Relaxed structures from a DFT study of one HCl molecule in hydrogenated amorphous silicon carbide (SiC:H) with 42% H (modelled as Si40C44H60)

They can include metastable forms, forms that only their symmetry keeps from distorting, and reference structures, such as a clean host or a free molecule. Many lattices were held, and may come from another functional. Learned potentials proposed many of the starting structures, and made any amorphous part.

A cell of the film with one added HCl (44 C, 1 Cl, 61 H and 40 Si atoms), relaxed in r2SCAN+rVV10:
146
Lattice="11.2553 -0.079 0.1815 -0.0796 11.4437 -0.0946 0.1815 -0.0948 11.2771" pbc="T T T"
C 0.833 2.961 0.045
Si 0.44 6.749 0.034
H 6.132 7.734 0.101
C 2.048 5.865 0.34
C 6.669 2.785 0.353
C 1.734 0.061 0.6
H 9.625 5.532 0.567
H 1.812 8.82 0.679
H 3.299 3.538 0.874
Si 7.943 1.554 0.996
Si 1.955 4.152 0.981
H 2.745 6.43 0.968
H 4.382 9.95 0.999
C 9.413 2.78 1.079
H 4.493 1.664 1.2
H 6.442 3.487 1.17
Si 8.878 7.955 1.156
Si 11.056 11.222 1.196
H 7.644 5.76 1.322
C 10.738 7.61 1.55
Si 11.05 2.013 1.559
H 9.029 3.64 1.643
C 8.076 9.651 1.618
H 0.005 8.583 1.717
H 7.012 9.398 1.752
C 7.864 6.6 1.995
C 4.233 1.39 2.225
Si 2.416 0.71 2.251
H 6.901 6.993 2.335
H 10.721 6.927 2.413
H 5.452 10.352 2.486
C 7.45 0.932 2.765
C 0.912 1.828 2.82
H 4.065 4.165 2.77
C 1.52 4.603 2.775
H 0.468 4.946 2.75
H 8.384 6.199 2.875
Si 5.589 0.316 3.027
H 2.118 5.48 3.046
C 10.479 10.769 2.979
Si 8.539 10.859 3.027
Cl 4.04 7.753 3.243
Si 4.334 2.857 3.417
H 8.606 3.391 3.533
H 4.882 6.942 3.811
H 9.703 8.122 3.818
H 2.167 10.044 3.777
C 2.064 11.133 3.754
Si 7.592 2.389 3.945
Si 1.48 3.149 3.913
Si 0.412 0.478 3.997
C 5.909 3.091 4.348
Si 10.192 9.428 4.33
H 6.095 5.859 4.357
H 7.035 8.163 4.625
C 3.038 2.43 4.697
C 5.074 0.292 4.858
C 8.678 10.37 4.865
Si 3.199 0.547 5.113
H 9.84 4.665 5.108
H 3.324 5.391 5.132
H 5.258 10.745 5.141
Si 5.765 4.71 5.268
H 0.916 8.542 5.354
Si 5.904 1.756 5.713
C 7.85 1.828 5.718
Si 0.136 3.055 5.744
Si 7.658 9.043 5.657
H 10.257 6.613 5.797
C 11.242 8.975 5.825
C 11.008 1.046 5.922
C 3.983 4.943 5.891
Si 9.144 0.459 6.091
C 9.931 4.132 6.061
H 0.269 9.956 6.198
Si 3.278 3.25 6.329
H 4.452 8.268 6.545
Si 8.319 3.421 6.64
H 6.261 10.921 6.636
H 4.038 5.666 6.709
C 6.858 4.718 6.793
H 10.202 4.887 6.807
Si 10.251 7.674 6.833
C 6.6 9.914 6.828
C 2.615 0.226 6.935
H 2.549 8.952 6.906
C 1.513 3.044 7.095
C 8.449 8.073 7.133
C 4.828 2.329 7.165
Si 1.07 1.188 7.269
H 2.844 7.111 7.511
Si 5.282 8.957 7.566
Si 7.345 6.468 7.73
H 0.222 6.068 7.843
C 8.809 0.014 7.888
Si 2.672 10.061 7.869
H 8.696 2.907 7.98
H 1.293 3.581 8.028
Si 4.019 0.837 8.056
Si 5.823 3.657 8.086
Si 7.912 9.818 8.114
H 7.96 0.659 8.181
H 2.41 5.705 8.417
C 11.016 6.925 8.396
H 10.517 9.749 8.429
C 4.437 10.452 8.404
H 9.621 0.307 8.541
C 2.767 6.742 8.541
C 5.965 7.491 8.633
H 8.447 4.451 8.717
H 6.805 2.881 8.879
C 8.247 5.47 9.044
C 0.539 0.822 9.058
H 3.061 2.637 9.169
C 4.852 4.659 9.336
Si 4.508 6.498 9.306
Si 1.238 7.665 9.252
H 10.884 1.325 9.429
C 1.634 9.525 9.369
H 3.872 4.193 9.475
Si 11.3 10.418 9.501
C 3.349 1.672 9.61
H 10.2 3.041 9.573
Si 9.723 6.32 9.685
H 7.613 5.382 9.941
C 7.208 9.92 9.92
Si 5.394 10.552 10.013
H 9.325 8.578 10.08
Si 7.048 8.084 10.169
H 4.155 1.916 10.307
H 5.368 4.474 10.29
H 5.6 0.525 10.5
Si 1.75 1.338 10.491
C 8.852 7.71 10.535
H 2.669 5.731 10.622
H 4.422 6.859 10.732
H 7.339 3.26 10.834
Si 10.63 3.491 10.925
C 10.538 5.324 11.03
H 4.497 8.567 11.111
Si 2.475 9.825 11.071
C 10.31 10.319 11.069
H 5.913 2.311 11.232
C 4.327 9.645 11.226
H 10.463 9.256 11.286
Si 8.421 10.626 11.287

A cell of the film with one added HCl (44 C, 1 Cl, 61 H and 40 Si atoms), relaxed in r2SCAN+rVV10:
146
Lattice="11.2553 -0.079 0.1815 -0.0796 11.4437 -0.0946 0.1815 -0.0948 11.2771" pbc="T T T"
C 0.778 2.998 0.042
Si 0.356 6.786 0.004
C 1.969 5.909 0.319
C 6.583 2.838 0.401
C 1.658 0.088 0.586
H 9.553 5.564 0.559
H 3.297 3.59 0.745
H 1.772 8.844 0.658
Si 1.948 4.178 0.933
H 2.66 6.488 0.941
Si 7.857 1.575 0.984
H 4.315 10.038 0.977
C 9.342 2.789 1.054
Si 8.782 8 1.097
H 4.441 1.636 1.186
Si 10.983 11.256 1.174
H 6.363 3.5 1.254
C 10.65 7.707 1.47
Si 10.985 2.048 1.551
H 8.964 3.652 1.617
H 6.628 6.906 1.596
C 8.001 9.687 1.576
H 11.145 8.644 1.73
H 6.935 9.447 1.714
H 7.892 5.687 1.751
C 7.656 6.742 1.928
Si 2.346 0.729 2.237
C 4.172 1.364 2.209
H 10.685 7.108 2.384
H 5.355 10.307 2.527
C 7.361 0.909 2.745
H 4.094 4.115 2.685
H 0.763 5.244 2.733
C 0.845 1.868 2.815
C 1.669 4.63 2.759
Si 5.515 0.289 3.024
H 2.471 5.331 3.013
H 7.653 6.927 3.006
C 10.413 10.802 2.96
Si 8.472 10.869 3.002
Si 4.293 2.837 3.396
H 8.531 3.294 3.452
Cl 9.887 5.264 3.646
H 2.083 10.063 3.748
C 1.993 11.154 3.737
H 9.647 8.147 3.787
Si 7.518 2.355 3.929
Si 1.427 3.193 3.897
Si 0.348 0.51 3.986
H 8.697 5.588 4.006
C 5.853 3.074 4.346
H 6.111 5.836 4.34
Si 10.135 9.448 4.306
H 6.95 8.197 4.614
C 2.979 2.443 4.676
C 8.623 10.384 4.843
C 5.007 0.294 4.857
Si 3.133 0.562 5.099
H 3.289 5.397 5.105
H 5.175 10.747 5.146
Si 5.73 4.712 5.245
H 0.84 8.534 5.342
Si 7.594 9.069 5.64
Si 5.852 1.754 5.711
C 7.809 1.832 5.705
Si 0.104 3.083 5.781
H 10.183 6.631 5.819
C 11.174 8.985 5.807
C 10.966 1.069 5.91
C 3.948 4.953 5.865
Si 9.102 0.471 6.071
H 10.013 5.02 6.092
H 0.219 9.965 6.172
Si 3.25 3.256 6.307
H 4.384 8.332 6.474
C 9.96 4.051 6.586
H 6.212 10.96 6.613
Si 8.231 3.374 6.732
H 4.003 5.68 6.681
C 6.793 4.708 6.798
Si 10.171 7.704 6.834
C 6.541 9.951 6.804
C 2.554 0.234 6.916
H 2.47 8.97 6.896
C 1.519 3.044 7.084
C 8.37 8.09 7.119
C 4.78 2.331 7.156
Si 1.028 1.207 7.257
H 2.74 7.157 7.458
Si 5.212 8.992 7.518
H 10.212 4.234 7.64
Si 7.262 6.47 7.715
H 0.137 6.108 7.814
C 8.764 0.023 7.865
Si 2.604 10.079 7.854
Si 3.954 0.852 8.04
H 1.287 3.604 8
H 8.356 2.772 8.082
Si 5.719 3.684 8.097
Si 7.846 9.843 8.089
H 7.913 0.668 8.151
H 2.318 5.749 8.364
C 10.929 6.954 8.387
H 10.465 9.783 8.401
C 4.37 10.469 8.376
H 9.568 0.318 8.527
C 2.669 6.786 8.488
C 5.877 7.518 8.576
H 8.286 4.441 8.785
C 0.481 0.858 9.041
H 6.623 2.944 8.996
C 8.135 5.482 9.064
H 3.009 2.653 9.159
Si 1.155 7.699 9.228
H 3.684 4.28 9.342
C 4.69 4.706 9.284
Si 4.406 6.55 9.254
H 10.825 1.362 9.401
C 1.563 9.557 9.356
Si 11.235 10.457 9.48
C 3.287 1.685 9.598
H 10.15 3.068 9.559
Si 9.633 6.336 9.665
C 7.136 9.959 9.883
H 7.511 5.459 9.973
H 9.246 8.604 10.031
Si 5.333 10.597 9.977
Si 6.962 8.124 10.103
H 4.099 1.922 10.291
H 5.135 4.475 10.264
H 5.557 0.578 10.434
Si 1.686 1.367 10.479
C 8.759 7.741 10.483
H 2.588 5.798 10.6
H 4.319 6.932 10.675
H 7.247 3.353 10.91
Si 10.566 3.518 10.916
C 10.458 5.353 11.016
C 10.23 10.367 11.038
H 4.45 8.637 11.104
Si 2.411 9.86 11.052
H 10.373 9.303 11.247
C 4.266 9.714 11.208
H 5.821 2.387 11.271
H 6.19 7.7 11.285
Si 8.342 10.666 11.253

A cell of the film with one added HCl (44 C, 1 Cl, 61 H and 40 Si atoms), relaxed in r2SCAN+rVV10:
146
Lattice="11.3069 0.6532 0.2007 0.643 11.8084 0.0345 0.1989 0.0314 11.1319" pbc="T T T"
Si 8.934 5.261 0.343
C 3.96 2.864 0.403
H 11.115 6.187 0.508
H 3.037 10.41 0.478
C 10.296 12.185 0.548
H 3.541 1.878 0.61
H 1.621 6.117 0.7
Si 9.034 2.147 0.78
C 7.133 2.268 0.767
Si 5.672 5.446 0.932
H 5.393 6.914 0.928
Si 1.454 8.536 0.882
C 10.85 9.277 1.06
Si 6.545 0.564 1.232
C 10.329 6.095 1.268
H 1.552 4.404 1.476
C 7.428 5.13 1.605
H 5.532 10.246 1.672
H 5.203 0.697 1.804
Si 3.961 4.053 1.831
C 8.186 8.242 1.857
H 10.74 5.447 2.049
Si 10.074 7.824 2.04
Si 10.068 10.935 2.005
Cl 0.755 1.058 2.073
H 3.163 1.039 2.192
H 10.784 2.139 2.282
Si 7.448 3.358 2.266
C 2.216 4.533 2.334
C 9.262 2.858 2.531
C 8.221 11.417 2.538
C 2.148 8.533 2.609
H 9.929 3.714 2.651
H 2.135 5.546 2.726
Si 7.554 6.643 2.679
C 5.628 9.966 2.732
H 2.814 7.68 2.796
H 5.03 9.058 2.824
H 2.728 9.449 2.78
Si 7.5 9.728 3.016
H 1.879 3.834 3.106
C 3.53 1.094 3.214
H 0.452 6.206 3.271
H 9.298 2.233 3.426
Si 4.646 2.613 3.466
H 5.338 5.849 3.492
C 6.547 2.498 3.606
H 8.675 6.411 3.639
H 5.391 7.597 3.634
C 5.997 6.697 3.726
H 2.649 1.302 3.84
C 11.006 7.604 3.776
Si 0.727 8.543 3.801
C 10.897 10.67 3.762
Si 4.871 11.286 3.867
H 11.516 11.555 3.998
Si 7.102 0.741 4.069
H 8.069 4.902 4.567
H 3.803 10.585 4.647
H 3.3 5.606 4.824
C 8.044 9.643 4.915
H 0.943 4.251 4.977
C 6.168 11.923 5.01
H 9.32 1.293 5.176
C 4.518 3.202 5.225
H 1.303 8.68 5.169
Si 9.647 10.678 5.221
Si 6.412 3.354 5.263
C 8.473 0.62 5.358
C 7.476 4.852 5.496
Si 6.598 6.495 5.471
Si 10.4 7.17 5.606
H 1.474 2.749 5.688
C 1.48 3.837 5.841
Si 3.262 4.445 5.766
Si 8.287 8.024 5.84
Si 4.893 1.523 6.074
H 9.475 3.333 6.132
Si 6.727 10.505 6.053
H 2.614 0.747 6.279
H 11.477 7.893 6.329
H 5.635 9.51 6.302
H 5.48 6.573 6.445
C 6.548 2.14 6.643
Si 8.816 4.52 6.759
C 3.387 0.983 7.024
H 10.932 9.504 7.016
C 10.214 10.326 7.003
H 0.774 11.721 7.026
Si 7.785 0.848 7.109
H 3.625 5.023 7.083
C 10.173 5.807 7.07
H 11.105 2.514 7.293
Si 0.424 4.169 7.378
H 2.64 7.991 7.473
H 2.983 1.769 7.672
C 8.351 8.138 7.712
C 7.434 11.147 7.697
H 4.167 11.889 7.654
H 5.463 4.274 7.824
Si 11.051 11.651 8.022
Si 6.42 3.168 8.076
Si 8.747 9.851 8.138
C 11.104 3.157 8.177
H 7.377 7.908 8.155
H 11.495 8.417 8.242
H 6.531 6.255 8.317
C 8.064 4.001 8.391
H 3.159 10.605 8.472
H 0.552 2.068 8.647
Si 9.657 7.005 8.553
C 2.75 7.905 8.566
C 9.005 0.998 8.687
H 2.476 4.289 8.747
C 1.512 4.812 8.83
H 3.81 7.678 8.757
H 4.596 2.157 9.024
Si 9.457 2.91 9.058
C 11.21 7.884 9.164
Si 2.355 9.639 9.248
Si 6.48 11.916 9.222
C 5.657 1.969 9.25
Si 7.293 5.468 9.31
Si 1.617 6.619 9.347
H 5.14 11.281 9.332
C 11.857 10.776 9.435
H 1.017 4.367 9.714
H 5.011 4.905 9.871
C 9.13 9.766 9.979
C 8.618 6.531 10.132
H 0.845 0.76 10.191
Si 10.86 9.362 10.238
Si 9.179 11.633 10.313
C 5.967 4.734 10.389
H 3.585 3.308 10.689
H 6.713 8.537 10.702
Si 0.911 11.271 10.663
Si 5.899 2.879 10.823
C 9.794 3.564 10.822
C 7.365 11.564 10.796
H 10.891 3.644 10.917
Si 8.167 8.328 10.968
H 7.175 10.509 10.993
C 2.123 6.937 11.146
C 2.334 10.073 11.11
H 3.229 6.927 11.158

A cell of the film with one added HCl (44 C, 1 Cl, 61 H and 40 Si atoms), relaxed in r2SCAN+rVV10:
146
Lattice="11.3069 0.6532 0.2007 0.643 11.8084 0.0345 0.1989 0.0314 11.1319" pbc="T T T"
Si 8.934 5.255 0.343
C 3.981 2.867 0.397
H 11.127 6.165 0.535
H 3.039 10.391 0.49
H 3.578 1.875 0.61
C 10.312 12.17 0.555
H 1.624 6.106 0.704
Si 9.083 2.142 0.798
C 7.162 2.272 0.768
Si 5.681 5.45 0.93
H 5.407 6.919 0.922
Si 1.447 8.522 0.89
C 10.844 9.264 1.05
Si 6.547 0.58 1.227
C 10.322 6.084 1.276
H 1.535 4.383 1.464
C 7.434 5.13 1.607
H 5.523 10.247 1.65
H 5.197 0.713 1.788
Si 3.962 4.066 1.815
C 8.179 8.245 1.853
Si 10.065 7.813 2.038
Si 10.044 10.914 1.998
H 10.699 5.433 2.071
H 3.002 1.097 2.208
Si 7.5 3.356 2.282
C 2.203 4.5 2.321
C 9.292 2.82 2.519
C 8.204 11.414 2.53
H 10.09 3.557 2.616
C 2.132 8.522 2.619
H 2.099 5.501 2.74
Si 7.551 6.646 2.676
C 5.606 9.976 2.713
H 2.799 7.67 2.807
H 5.004 9.07 2.808
H 2.709 9.438 2.798
Si 7.478 9.73 3.008
H 1.883 3.78 3.083
C 3.483 1.126 3.19
H 9.373 2.097 3.329
H 0.435 6.174 3.275
Si 4.639 2.631 3.447
H 5.329 5.863 3.483
C 6.542 2.5 3.593
H 8.668 6.427 3.641
H 5.395 7.61 3.634
C 5.993 6.705 3.721
C 10.855 10.622 3.743
C 10.998 7.581 3.776
Si 0.704 8.52 3.801
Si 4.835 11.309 3.83
H 2.672 1.33 3.904
H 11.472 11.507 3.959
Si 7.075 0.742 4.057
Cl 0.382 1.045 4.509
H 8.078 4.903 4.561
H 3.761 10.605 4.603
H 3.337 5.655 4.816
C 8.013 9.644 4.914
H 0.974 4.23 4.995
C 6.128 11.934 4.99
H 9.251 1.314 5.148
C 4.516 3.225 5.213
Si 6.414 3.358 5.249
H 1.278 8.686 5.167
Si 9.619 10.674 5.207
C 8.438 0.611 5.348
C 7.48 4.853 5.486
Si 6.595 6.492 5.465
Si 10.387 7.168 5.604
H 0.292 0.4 5.656
H 1.58 2.814 5.789
Si 3.297 4.506 5.773
Si 8.273 8.026 5.836
C 1.526 3.902 5.887
Si 6.693 10.515 6.042
Si 4.88 1.543 6.063
H 9.472 3.332 6.133
H 2.616 0.761 6.287
H 11.456 7.904 6.326
H 5.6 9.525 6.301
H 5.48 6.568 6.441
C 6.539 2.147 6.635
Si 8.816 4.521 6.754
C 3.387 1.001 7.031
H 10.916 9.503 7.006
C 10.208 10.334 6.991
Si 7.766 0.848 7.096
H 3.691 5.083 7.08
C 10.171 5.813 7.072
H 0.792 11.709 7.05
H 11.095 2.555 7.27
Si 0.432 4.194 7.393
H 2.654 7.99 7.484
H 2.984 1.785 7.681
C 8.35 8.144 7.708
C 7.415 11.151 7.69
H 4.18 11.908 7.659
H 5.464 4.28 7.827
Si 11.026 11.641 8.033
Si 6.42 3.173 8.072
Si 8.733 9.859 8.132
C 11.107 3.17 8.171
H 7.377 7.913 8.156
H 11.507 8.419 8.232
H 6.535 6.26 8.314
C 8.064 4.005 8.385
H 3.18 10.608 8.494
H 0.558 2.062 8.628
Si 9.657 7.011 8.55
C 2.76 7.905 8.578
C 9.007 1.002 8.676
H 2.484 4.303 8.748
C 1.517 4.817 8.85
H 3.818 7.674 8.773
H 4.606 2.167 9.035
Si 9.459 2.92 9.054
C 11.217 7.892 9.155
Si 6.479 11.925 9.223
C 5.668 1.977 9.252
Si 7.298 5.473 9.306
Si 2.368 9.637 9.256
H 5.137 11.296 9.346
Si 1.619 6.622 9.356
C 11.872 10.786 9.429
H 1.04 4.367 9.739
H 5.02 4.902 9.872
C 9.132 9.772 9.97
C 8.625 6.533 10.129
Si 10.859 9.361 10.234
H 0.871 0.771 10.297
Si 9.182 11.637 10.317
C 5.979 4.739 10.388
H 3.611 3.296 10.673
H 6.716 8.542 10.689
Si 0.912 11.256 10.672
Si 5.928 2.885 10.827
C 9.803 3.562 10.811
C 7.371 11.571 10.793
H 10.899 3.668 10.891
Si 8.167 8.328 10.964
H 7.181 10.516 10.994
C 2.333 10.06 11.124
C 2.124 6.932 11.155
H 3.23 6.924 11.166

A cell of the film with one added HCl (44 C, 1 Cl, 61 H and 40 Si atoms), relaxed in r2SCAN+rVV10:
146
Lattice="11.3069 0.6532 0.2007 0.643 11.8084 0.0345 0.1989 0.0314 11.1319" pbc="T T T"
Cl 4.057 11.914 0.223
C 3.968 3.098 0.436
Si 8.959 5.246 0.35
H 2.964 10.049 0.508
C 10.324 12.142 0.545
H 1.679 5.915 0.632
H 11.158 6.16 0.604
H 3.396 2.212 0.654
Si 9.099 2.125 0.791
C 7.17 2.28 0.775
Si 5.74 5.504 0.94
H 5.522 6.982 0.911
Si 1.381 8.361 0.89
C 10.805 9.211 1.057
Si 6.575 0.581 1.232
C 10.326 6.067 1.31
H 1.571 4.389 1.626
C 7.472 5.129 1.627
H 5.526 10.224 1.663
H 5.262 0.736 1.874
Si 4.017 4.216 1.897
C 8.155 8.238 1.859
Si 10.067 10.907 2.001
H 10.673 5.417 2.119
Si 10.03 7.796 2.056
H 2.945 1.187 2.271
Si 7.525 3.353 2.292
C 2.26 4.617 2.443
C 9.319 2.795 2.517
C 8.235 11.411 2.533
H 10.121 3.529 2.601
C 2.119 8.439 2.601
Si 7.548 6.647 2.696
H 2.713 9.357 2.697
C 5.619 9.991 2.732
H 2.106 5.638 2.785
H 2.784 7.596 2.825
H 5.012 9.093 2.866
Si 7.489 9.736 3.014
C 3.455 1.183 3.235
H 9.41 2.071 3.327
H 2.006 3.944 3.267
H 0.414 6.197 3.278
Si 4.651 2.672 3.467
H 5.339 5.839 3.517
C 6.557 2.517 3.611
H 5.373 7.591 3.623
H 8.659 6.454 3.676
C 5.986 6.699 3.737
C 10.914 10.664 3.747
C 10.976 7.598 3.789
Si 0.718 8.52 3.808
Si 4.846 11.344 3.825
H 2.659 1.375 3.977
H 11.532 11.551 3.98
Si 7.104 0.756 4.056
H 8.065 4.915 4.581
H 3.777 10.64 4.603
H 3.319 5.642 4.907
C 8.046 9.65 4.907
H 0.958 4.279 4.979
C 6.155 11.947 4.984
H 9.321 1.311 5.127
C 4.527 3.219 5.243
H 1.302 8.667 5.171
Si 9.655 10.684 5.205
C 8.488 0.631 5.336
Si 6.418 3.363 5.274
C 7.468 4.866 5.508
Si 6.586 6.507 5.483
Si 10.385 7.16 5.613
H 1.477 2.757 5.66
C 1.485 3.842 5.838
Si 3.271 4.45 5.808
Si 8.278 8.029 5.84
Si 6.73 10.527 6.028
Si 4.896 1.533 6.072
H 9.455 3.329 6.12
H 2.604 0.793 6.27
H 11.471 7.873 6.333
H 5.636 9.541 6.305
H 5.468 6.584 6.458
C 6.553 2.144 6.658
Si 8.806 4.513 6.761
C 3.386 0.979 7.019
H 10.961 9.506 6.988
C 10.235 10.321 6.98
H 0.798 11.707 7.019
Si 7.819 0.865 7.084
H 3.614 4.981 7.148
C 10.165 5.793 7.069
H 11.073 2.486 7.257
Si 0.41 4.138 7.365
H 2.613 7.888 7.442
H 4.148 11.854 7.603
H 3.001 1.746 7.701
C 8.355 8.139 7.711
C 7.484 11.164 7.657
H 5.465 4.279 7.843
Si 11.064 11.644 8.006
C 11.097 3.122 8.145
Si 6.416 3.17 8.097
Si 8.772 9.851 8.117
H 7.381 7.928 8.165
H 11.507 8.394 8.231
H 6.572 6.251 8.307
C 8.07 3.989 8.398
Si 9.657 6.996 8.547
C 2.736 7.813 8.534
H 0.553 2.021 8.601
H 3.224 10.509 8.576
C 9.025 0.989 8.682
H 3.799 7.595 8.719
H 2.433 4.21 8.765
C 1.477 4.747 8.828
H 4.584 2.143 9.065
Si 9.466 2.897 9.057
C 11.215 7.859 9.148
H 5.28 11.182 9.089
Si 2.334 9.524 9.244
Si 6.575 11.938 9.178
C 5.649 1.98 9.288
Si 7.324 5.47 9.312
Si 1.602 6.543 9.332
C 11.864 10.746 9.404
H 0.961 4.318 9.706
H 5.056 4.955 9.89
C 9.134 9.758 9.961
C 8.644 6.527 10.136
Si 10.853 9.329 10.226
H 4.465 11.411 10.172
H 0.929 0.662 10.332
Si 9.204 11.618 10.311
C 6.01 4.769 10.404
H 3.661 3.619 10.72
H 6.721 8.536 10.666
Si 0.927 11.165 10.676
C 9.824 3.55 10.81
C 7.381 11.566 10.793
Si 5.909 2.918 10.862
H 10.92 3.648 10.89
Si 8.168 8.319 10.96
H 7.19 10.511 10.992
C 2.108 6.801 11.135
H 3.212 6.87 11.133
C 2.254 9.844 11.104

A cell of the film with one added HCl (44 C, 1 Cl, 61 H and 40 Si atoms), relaxed in r2SCAN+rVV10:
146
Lattice="11.3069 0.6532 0.2007 0.643 11.8084 0.0345 0.1989 0.0314 11.1319" pbc="T T T"
C 3.996 2.88 0.45
Si 8.949 5.283 0.393
H 3.091 10.344 0.39
H 1.755 6.087 0.604
H 11.161 6.187 0.587
C 10.333 12.199 0.595
H 3.601 1.886 0.665
Si 9.104 2.169 0.843
C 7.178 2.297 0.817
Si 1.476 8.521 0.871
Si 5.696 5.477 0.999
H 5.403 6.94 1.008
C 10.872 9.288 1.096
Si 6.565 0.606 1.281
C 10.352 6.108 1.324
H 1.56 4.398 1.447
C 7.455 5.152 1.663
H 5.568 10.268 1.691
H 5.223 0.739 1.867
Si 3.968 4.082 1.866
C 8.259 8.26 1.967
Si 10.085 10.956 2.048
H 10.724 5.448 2.114
Si 10.121 7.835 2.107
H 3.012 1.064 2.23
Si 7.512 3.376 2.335
C 2.206 4.558 2.313
C 9.308 2.838 2.573
C 2.163 8.54 2.606
C 8.235 11.441 2.577
H 10.094 3.588 2.67
H 2.104 5.585 2.662
Si 7.598 6.655 2.751
H 2.828 7.69 2.809
H 5.045 9.083 2.833
H 2.757 9.452 2.752
C 5.646 9.991 2.752
H 1.854 3.892 3.109
Si 7.52 9.752 3.067
C 3.441 1.108 3.234
H 9.407 2.108 3.377
H 0.503 6.226 3.353
Si 4.613 2.623 3.49
H 5.361 5.886 3.53
C 6.529 2.524 3.634
H 5.426 7.636 3.65
H 8.707 6.391 3.716
C 6.02 6.733 3.767
C 11.05 7.626 3.832
Si 0.76 8.57 3.83
C 10.916 10.698 3.807
H 2.591 1.304 3.913
Si 4.853 11.308 3.876
H 11.524 11.591 4.05
Si 7.096 0.775 4.101
H 8.042 4.928 4.613
H 3.807 10.581 4.662
H 3.273 5.614 4.821
H 0.911 4.258 4.989
C 8.042 9.683 4.962
C 6.148 11.959 5.024
H 9.29 1.348 5.212
H 1.36 8.715 5.187
C 4.49 3.215 5.251
Si 6.386 3.382 5.289
Si 9.645 10.712 5.264
C 8.463 0.653 5.396
C 7.447 4.88 5.54
Si 6.595 6.537 5.518
Si 10.406 7.209 5.65
H 1.451 2.763 5.71
Si 3.234 4.464 5.778
C 1.452 3.852 5.855
Si 8.293 8.06 5.879
Si 4.877 1.55 6.103
Si 6.71 10.542 6.076
H 9.449 3.364 6.167
H 2.591 0.802 6.317
H 5.621 9.546 6.304
H 11.472 7.935 6.388
H 5.474 6.634 6.489
C 6.528 2.175 6.679
Si 8.797 4.554 6.793
C 10.189 10.359 7.05
Si 7.771 0.887 7.142
C 3.381 0.987 7.057
H 3.597 5.053 7.088
C 10.155 5.839 7.103
H 10.913 9.541 7.069
H 11.065 2.527 7.309
H 2.009 8.054 7.349
H 12.053 12.401 7.261
Si 0.395 4.181 7.394
H 4.159 11.857 7.627
C 8.346 8.164 7.748
C 7.409 11.187 7.736
H 2.999 1.739 7.756
H 5.453 4.329 7.854
Si 6.415 3.226 8.101
H 3.534 7.685 8.131
Si 11.018 11.688 8.057
C 11.079 3.169 8.193
H 7.37 7.928 8.171
Si 8.72 9.876 8.193
C 2.491 7.921 8.331
H 11.387 8.442 8.296
C 8.057 4.044 8.431
H 6.529 6.281 8.362
H 3.08 10.617 8.419
Si 9.619 7.026 8.602
C 8.984 1.033 8.729
H 0.534 2.078 8.654
H 2.453 4.322 8.752
C 1.477 4.822 8.836
H 4.611 2.214 9.09
Si 9.442 2.942 9.098
C 11.145 7.899 9.22
Cl 5.293 8.791 9.245
Si 2.296 9.619 9.177
C 5.678 2.046 9.295
Si 1.558 6.633 9.308
H 5.202 10.111 9.324
Si 6.529 12.019 9.258
Si 7.286 5.507 9.367
H 5.123 11.471 9.38
C 11.82 10.805 9.459
H 0.995 4.378 9.727
H 5.009 4.929 9.945
C 9.107 9.797 10.04
C 8.606 6.56 10.196
H 0.886 0.774 10.297
Si 10.835 9.382 10.287
Si 9.183 11.664 10.366
C 5.974 4.774 10.452
H 3.623 3.304 10.726
Si 0.927 11.261 10.68
C 7.355 11.607 10.839
Si 5.943 2.923 10.883
C 9.811 3.591 10.851
H 10.907 3.695 10.915
H 3.269 7.02 11.018
H 7.157 10.548 11.016
C 2.167 6.96 11.077
Si 8.207 8.35 11.1
H 6.764 8.575 11.069
C 2.353 10.037 11.064
